Relaxed structures: Cmcm ZrSi2(021) on Fm-3m NbN(100)

3 cells of ZrSi2(021) on 10 of NbN(100), with [11-2] along [010]; the film is strained by +4.8% and +1.4% in the plane and −1.1% along its normal. The learned potential PET-MAD placed the film on the substrate, for up to three pairs of terminations. DFT then relaxed up to 6 Å on each side of the interface, with the rest of the substrate held and the rest of the film rigid, and the same atoms of each slab alone.

The slab of Fm-3m NbN(100) alone (60 N and 60 Nb atoms), relaxed in r2SCAN+rVV10:
120
Lattice="-6.2286 6.2286 0 -9.3429 -6.2286 0 0 0 25.6" pbc="T T F"
N -12.449 -3.113 7.152
N -9.335 -3.113 7.152
N -6.221 -3.113 7.152
N -15.563 0.002 7.152
N -12.449 0.002 7.152
N -9.335 0.002 7.152
N -6.221 0.002 7.152
N -3.106 0.002 7.152
N -9.335 3.116 7.152
N -6.221 3.116 7.152
Nb -10.894 -4.671 7.427
Nb -7.78 -4.671 7.427
Nb -14.008 -1.557 7.427
Nb -10.894 -1.557 7.427
Nb -7.78 -1.557 7.427
Nb -4.666 -1.557 7.427
Nb -10.894 1.558 7.427
Nb -7.78 1.558 7.427
Nb -4.666 1.558 7.427
Nb -7.78 4.672 7.427
Nb -9.342 -6.227 9.35
Nb -12.456 -3.113 9.35
Nb -9.342 -3.113 9.35
Nb -6.228 -3.113 9.35
Nb -12.456 0.001 9.35
Nb -9.342 0.001 9.35
Nb -6.228 0.001 9.35
Nb -3.114 0.001 9.35
Nb -9.342 3.116 9.35
Nb -6.228 3.116 9.35
N -10.899 -4.67 9.537
N -7.785 -4.67 9.537
N -14.013 -1.555 9.537
N -10.899 -1.555 9.537
N -7.785 -1.555 9.537
N -4.67 -1.555 9.537
N -10.899 1.559 9.537
N -7.785 1.559 9.537
N -4.67 1.559 9.537
N -7.785 4.673 9.537
Nb -7.786 -4.671 11.703
N -9.343 -3.114 11.703
N -6.229 -3.114 11.703
Nb -10.9 -1.557 11.703
Nb -7.786 -1.557 11.703
Nb -4.671 -1.557 11.703
N -12.457 0 11.703
N -9.343 0 11.703
N -6.229 0 11.703
N -3.114 0 11.703
N 0 0 11.703
Nb -10.9 1.557 11.703
Nb -7.786 1.557 11.703
Nb -4.671 1.557 11.703
Nb -1.557 1.557 11.703
N -9.343 3.114 11.703
N -6.229 3.114 11.703
N -3.114 3.114 11.703
Nb -7.786 4.671 11.703
Nb -4.671 4.671 11.703
Nb -6.125 -3.298 13.818
Nb -9.281 -2.903 13.806
Nb -9.236 -0.182 13.816
Nb -6.245 -0.007 13.832
Nb -2.893 -0.04 13.835
Nb -12.394 0.212 13.806
Nb -9.355 3.114 13.832
Nb -6.007 3.077 13.838
N -7.902 -4.669 13.928
N -10.865 -4.505 13.886
N -11.013 -1.553 13.93
N -4.624 -1.557 13.926
N -13.979 -1.389 13.887
Nb -0.173 -0.027 13.856
N -4.598 1.369 13.916
N -7.736 1.558 13.925
Nb -3.287 3.09 13.858
N -7.711 4.486 13.929
N -7.582 -1.634 13.984
N -10.691 1.485 13.974
N -9.378 -3.032 16.018
N -12.496 0.08 16.012
Nb -10.743 -4.702 16.071
N -6.234 -3.137 16.082
Nb -13.858 -1.586 16.072
N -6.189 -0.14 16.059
N -9.344 -0.02 16.084
N -3.097 0.079 16.056
Nb -4.786 1.512 16.109
N -3.102 2.943 16.057
N -9.304 2.972 16.058
N -6.208 3.197 16.059
Nb -7.897 4.623 16.125
N -6.218 6.055 16.058
Nb -7.923 -4.7 16.163
Nb -11.032 -1.584 16.167
Nb -7.784 -1.581 16.196
Nb -4.561 -1.6 16.187
Nb -10.905 1.534 16.185
Nb -7.67 1.518 16.187
Nb -9.279 -6.183 18.118
Nb -12.389 -3.059 18.117
Nb -9.248 -3.089 18.118
Nb -3.136 -0.1 18.126
Nb -12.365 0.021 18.113
Nb -6.243 -0.009 18.14
Nb -6.265 3.026 18.128
Nb -9.346 3.115 18.139
Nb -6.2 -3.144 18.157
Nb -9.308 -0.042 18.158
N -1.549 1.54 18.348
N -4.627 1.544 18.377
N -7.737 4.661 18.411
N -4.66 4.651 18.353
N -7.736 -4.689 18.502
N -10.85 -1.572 18.509
N -7.738 -1.573 18.527
N -4.693 -1.583 18.512
N -10.852 1.543 18.501
N -7.81 1.528 18.511

The strained slab of Cmcm ZrSi2(021) alone (48 Si and 24 Zr atoms), relaxed in r2SCAN+rVV10:
72
Lattice="-6.2286 6.2286 0 -9.3429 -6.2286 0 0 0 25.6" pbc="T T F"
Si -13.657 -1.02 6.756
Si -10.543 1.056 6.756
Si -7.429 3.133 6.756
Si -9.588 -3.844 7.179
Si -6.473 -1.767 7.179
Si -3.359 0.309 7.179
Zr -11.102 -1.536 7.862
Zr -7.988 0.54 7.862
Zr -4.874 2.616 7.862
Zr -13.084 1.589 8.008
Zr -9.97 3.665 8.008
Zr -6.856 5.741 8.008
Si -8.413 -2.209 8.632
Si -5.299 -0.133 8.632
Si -2.185 1.944 8.632
Si -13.572 -1.135 9.054
Si -10.458 0.941 9.054
Si -7.344 3.017 9.054
Si -8.527 -5.502 9.99
Si -5.413 -3.426 9.99
Si -2.299 -1.35 9.99
Si -10.464 -2.504 10.4
Si -7.35 -0.428 10.4
Si -4.236 1.648 10.4
Zr -11.991 -0.145 11.054
Zr -8.876 1.931 11.054
Zr -5.762 4.007 11.054
Zr -7.819 -3.151 11.322
Zr -4.704 -1.074 11.322
Zr -1.59 1.002 11.322
Si -12.457 -2.866 11.983
Si -9.343 -0.79 11.983
Si -6.229 1.287 11.983
Si -14.42 0.169 12.33
Si -11.305 2.245 12.33
Si -8.191 4.322 12.33
Si -9.401 -4.152 13.277
Si -6.287 -2.076 13.277
Si -3.172 0 13.277
Si -11.365 -1.12 13.627
Si -8.251 0.956 13.627
Si -5.137 3.032 13.627
Zr -12.881 1.237 14.294
Zr -9.767 3.313 14.294
Zr -6.652 5.39 14.294
Zr -8.717 -1.769 14.537
Zr -5.602 0.307 14.537
Zr -2.488 2.383 14.537
Si -13.346 -1.492 15.184
Si -10.232 0.584 15.184
Si -7.117 2.66 15.184
Si -9.069 -4.693 15.609
Si -5.955 -2.617 15.609
Si -2.841 -0.54 15.609
Si -10.269 -2.806 16.537
Si -7.155 -0.729 16.537
Si -4.041 1.347 16.537
Si -12.288 0.303 16.947
Si -9.174 2.379 16.947
Si -6.06 4.455 16.947
Zr -7.597 -3.521 17.611
Zr -4.482 -1.444 17.611
Zr -1.368 0.632 17.611
Zr -12.734 -2.442 17.754
Zr -9.62 -0.366 17.754
Zr -6.506 1.711 17.754
Si -14.23 -0.155 18.37
Si -11.116 1.921 18.37
Si -8.002 3.997 18.37
Si -10.169 -2.957 18.835
Si -7.055 -0.881 18.835
Si -3.941 1.195 18.835
